Relaxed surfaces of Cs2Hg3SiTe6 (C2/c)

Miller indices refer to the conventional cell with roughly a = 12.5 Å, b = 12.5 Å, c = 24.0 Å, beta = 97.5°. A slab's termination, or an adsorbate's site, needn't be the most stable one. Unless it was free, the lattice is the bulk crystal's, which may come from another functional.

A (11-1) slab (16 Cs, 24 Hg, 8 Si and 48 Te atoms), relaxed in r2SCAN:
96
Lattice="9.0105 0 0 -2.2193 24.7691 0 0 0 34.1301" pbc="T T F"
Te 3.794 5.47 8.095
Te 7.665 4.817 8.21
Hg 1.174 5.544 8.171
Te 1.192 18.128 9.314
Cs 6.084 8.211 9.507
Te 5.682 18.62 9.794
Te 1.018 8.821 9.93
Cs 7.996 0.233 10.452
Hg -1.049 17.185 10.652
Hg 3.415 17.179 10.68
Hg 3.6 4.892 10.789
Hg 7.997 4.485 10.943
Cs 1.4 12.495 10.857
Cs 1.201 24.622 11.094
Te 5.617 12.45 11.197
Te 5.589 2.923 11.336
Te -1.258 21.76 11.33
Te 3.66 21.793 11.327
Hg 1.207 20.016 11.41
Si 5.698 20.377 11.654
Te 1.318 2.972 11.752
Si 1.043 8.187 12.286
Te 7.953 6.77 12.699
Te 3.294 6.992 12.685
Te -1.116 15.42 12.755
Te 3.476 15.461 12.817
Si 5.671 14.102 12.986
Te 0.96 10.147 13.879
Hg 5.626 2.532 14.025
Cs 5.763 9.777 14.001
Te 5.686 19.47 14.033
Te 1.183 19.476 14.114
Si 1.15 2.202 14.166
Te 8.102 0.805 14.506
Hg -1.034 17.767 14.496
Hg 3.389 17.795 14.59
Te 3.164 0.805 14.783
Hg 3.377 5.827 15.246
Hg 7.87 5.77 15.35
Te 5.704 13.34 15.365
Cs 3.446 22.537 15.487
Cs 1.151 13.63 15.6
Cs -1.112 22.412 15.591
Te 1.144 4.112 15.871
Te 5.585 4.28 16.116
Hg 1.098 9.1 16.643
Te 3.601 8.09 17
Te 7.628 8.043 17.058
Te -0.836 16.726 17.072
Te 3.191 16.68 17.13
Hg 5.693 15.669 17.487
Te 1.206 20.489 18.014
Te 5.647 20.657 18.259
Cs 7.903 2.357 18.539
Cs 5.64 11.139 18.53
Cs 3.345 2.232 18.643
Te 1.087 11.429 18.765
Hg -1.079 18.999 18.78
Hg 3.414 18.943 18.884
Te 3.627 23.964 19.347
Hg 3.402 6.974 19.54
Hg 7.825 7.002 19.634
Te -1.31 23.964 19.624
Te 5.609 5.293 20.016
Si 5.641 22.567 19.964
Te 1.105 5.299 20.097
Cs 1.029 14.992 20.129
Hg 1.165 22.237 20.105
Te 5.831 14.622 20.251
Si 1.12 10.667 21.144
Te 3.315 9.308 21.313
Te 7.907 9.349 21.375
Te 3.497 17.777 21.445
Te -1.161 17.999 21.431
Si 5.748 16.582 21.844
Te 5.473 21.797 22.378
Si 1.094 4.392 22.476
Hg 5.584 4.753 22.72
Te 3.131 2.977 22.803
Te 8.049 3.009 22.8
Te 1.202 21.846 22.794
Te 1.174 12.319 22.933
Cs 5.591 0.147 23.036
Hg -1.206 20.284 23.187
Cs 5.391 12.274 23.273
Hg 3.191 19.878 23.341
Hg 3.376 7.59 23.45
Hg 7.841 7.584 23.478
Cs -1.204 24.536 23.678
Te 5.773 15.948 24.201
Te 1.109 6.149 24.336
Cs 0.708 16.558 24.623
Te 5.599 6.641 24.816
Te -0.874 19.952 25.92
Hg 5.617 19.225 25.959
Te 2.997 19.299 26.036

A (001) slab (8 Cs, 12 Hg, 4 Si and 24 Te atoms), relaxed in r2SCAN:
48
Lattice="9.0105 0 0 -0.0063 9.0105 0 0 0 37.51" pbc="T T F"
Te 0.182 1.361 8.119
Te 0.181 5.378 8.117
Cs 4.312 1.121 8.926
Cs 4.311 5.622 8.927
Si 0.101 3.37 9.608
Hg 0.067 7.871 9.707
Te 6.881 3.371 10.903
Te 6.621 7.879 11.014
Te 2.148 3.373 11.148
Te 2.382 7.876 11.246
Hg 6.726 1.132 12.698
Hg 6.722 5.614 12.693
Hg 2.169 1.109 12.926
Hg 2.167 5.634 12.932
Te 4.533 0.896 14.47
Te 4.533 5.844 14.471
Te 8.902 1.208 14.617
Te 8.896 5.536 14.617
Hg 4.52 3.369 15.608
Si 8.97 3.372 15.978
Cs 2.189 7.875 16.842
Cs 6.733 7.877 17.087
Te 2.036 3.374 17.361
Te 6.944 3.369 17.446
Te 0.17 7.852 20.149
Te 4.273 7.856 20.064
Cs 4.484 3.348 20.423
Cs 0.018 3.35 20.668
Si 2.247 7.853 21.532
Hg 6.697 7.856 21.902
Te 2.322 1.007 22.893
Te 2.321 5.689 22.893
Te 6.69 1.319 23.04
Te 6.685 5.381 23.039
Hg 0.044 1.105 24.584
Hg 0.04 5.591 24.577
Hg 4.497 1.082 24.812
Hg 4.495 5.611 24.817
Te 8.836 3.349 26.264
Te 0.059 7.852 26.362
Te 4.596 3.346 26.496
Te 4.337 7.854 26.607
Hg 2.14 3.354 27.803
Si 2.106 7.855 27.902
Cs 6.912 1.093 28.584
Cs 6.906 5.604 28.582
Te 2.031 0.853 29.391
Te 2.026 5.847 29.393

A (110) slab (16 Cs, 24 Hg, 8 Si and 48 Te atoms), relaxed in r2SCAN with the first 48 atoms held:
96
Lattice="9.0105 0 0 -2.213 23.9212 0 0 0 33.9439" pbc="T T F"
Te 1.176 4.219 12.835
Hg 7.898 5.929 13.043
Hg 3.398 6.056 13.036
Te 5.596 4.285 13.146
Te 1.027 10.484 13.271
Cs 5.71 9.976 13.396
Si 5.731 14.654 13.881
Te 3.515 15.942 14.039
Te -1.151 16.067 14.048
Hg 1.173 20.581 14.382
Si 5.656 20.922 14.389
Te -1.296 22.332 14.482
Te 3.627 22.386 14.478
Cs 3.37 1.466 14.82
Cs 7.919 1.681 14.845
Te 7.641 7.336 15.485
Te 3.597 7.45 15.493
Hg 1.088 8.51 15.568
Te 5.776 13.006 15.766
Cs 1.079 13.317 15.998
Hg 3.412 17.577 16.406
Hg -1.122 17.701 16.433
Te 5.617 19.425 16.475
Te 1.196 19.291 16.782
Te 5.596 3.796 17.162
Te 1.174 3.662 17.469
Hg 7.913 5.386 17.511
Hg 3.38 5.511 17.538
Cs 5.712 9.77 17.946
Te 1.015 10.081 18.178
Hg 5.703 14.577 18.376
Te 3.194 15.637 18.451
Te -0.849 15.751 18.459
Cs -1.128 21.406 19.099
Cs 3.421 21.621 19.124
Te 3.164 0.701 19.466
Te 8.087 0.755 19.462
Si 1.135 2.166 19.555
Hg 5.618 2.506 19.562
Te 7.942 7.02 19.896
Te 3.276 7.145 19.905
Si 1.06 8.433 20.062
Cs 1.082 13.111 20.548
Te 5.764 12.603 20.673
Te 1.195 18.803 20.797
Hg 3.393 17.031 20.908
Hg -1.107 17.159 20.901
Te 5.616 18.868 21.109
Te 5.606 4.628 8.152
Te 1.161 4.266 8.558
Cs 5.873 10.975 9.02
Te 0.987 10.775 9.064
Hg 7.894 5.788 9.186
Hg 3.388 5.885 9.234
Te 3.067 16.537 9.199
Hg 5.68 16.482 9.229
Te -0.79 17.095 9.158
Cs -1.135 22.037 10.468
Hg 5.618 3.21 10.607
Te 3.178 1.409 10.669
Te 8.074 1.457 10.67
Si 1.135 2.849 10.691
Cs 3.427 22.376 10.675
Te 7.913 7.911 10.942
Te 3.287 8.04 10.933
Si 1.046 9.368 11.041
Cs 0.906 14.042 11.195
Te 5.781 13.563 11.684
Hg 3.32 17.614 11.743
Hg -1.099 17.844 11.815
Te 1.227 19.559 11.856
Te 5.589 19.597 12.217
Te 1.202 3.49 21.727
Te 5.564 3.528 22.088
Hg 7.89 5.243 22.129
Hg 3.472 5.473 22.201
Te 1.01 9.524 22.26
Cs 5.885 9.045 22.748
Si 5.746 13.719 22.903
Te 3.505 15.048 23.01
Te -1.122 15.176 23.002
Cs 3.364 0.711 23.269
Hg 1.173 19.877 23.337
Si 5.656 20.238 23.253
Te -1.283 21.63 23.274
Te 3.613 21.678 23.275
Cs 7.926 1.051 23.476
Hg 1.111 6.605 24.715
Te 3.724 6.55 24.745
Hg 3.403 17.202 24.71
Te 7.581 5.993 24.786
Hg -1.103 17.299 24.758
Cs 0.919 12.112 24.924
Te 5.804 12.312 24.88
Te 5.63 18.821 25.386
Te 1.185 18.459 25.792
